Relaxed surfaces of Te5Sb (C2)

Miller indices refer to the conventional cell with roughly a = 14.3 Å, b = 4.4 Å, c = 13.8 Å, beta = 110.4°. A slab's termination, or an adsorbate's site, needn't be the most stable one. Unless it was free, the lattice is the bulk crystal's, which may come from another functional.

A (10-1) slab (8 Sb and 40 Te atoms), relaxed in r2SCAN+D4 with the first 18 atoms held:
48
Lattice="8.8481 0 0 0 15.6422 0 0 0 26.4491" pbc="T T F"
Te 1.734 5.352 11.541
Te 6.158 5.352 11.541
Te 1.734 2.74 12.649
Te 6.158 2.74 12.649
Te 3.465 6.86 13.225
Te 7.889 6.86 13.225
Te 3.731 13.855 13.385
Te 8.155 13.855 13.385
Te 1.532 10.735 13.934
Te 5.956 10.735 13.934
Sb 1.302 15.619 14.669
Sb 5.726 15.619 14.669
Te 1.703 8.19 15.02
Te 6.127 8.19 15.02
Te 3.915 3.949 15.255
Te 8.339 3.949 15.255
Sb 3.514 12.161 15.606
Sb 7.938 12.161 15.606
Te 1.574 9.809 7.192
Te 5.996 9.808 7.21
Te 1.838 3.097 7.513
Te 3.815 6.649 7.653
Te 8.224 6.588 7.723
Sb 3.482 11.587 8.566
Sb 7.93 11.575 8.569
Te 4.102 4.083 8.699
Te 8.548 4.111 8.934
Sb 1.383 8.025 9.316
Te 1.762 15.479 9.289
Te 6.219 15.5 9.266
Sb 5.781 8.098 9.39
Te 1.548 12.924 10.338
Te 5.974 12.961 10.289
Te 3.776 9.832 10.708
Te 8.187 9.796 10.694
Te 3.522 1.223 11.013
Te 7.967 1.214 11.029
Te 3.766 1.419 16.376
Te 8.184 1.421 16.371
Te 1.535 13.936 16.887
Te 5.98 13.965 16.897
Te 1.325 5.272 16.987
Te 5.734 5.283 16.979
Te 8.629 9.274 17.635
Te 4.228 9.357 17.792
Te 8.424 6.718 18.65
Te 4.104 6.727 18.743
Te 1.96 10.263 19.031
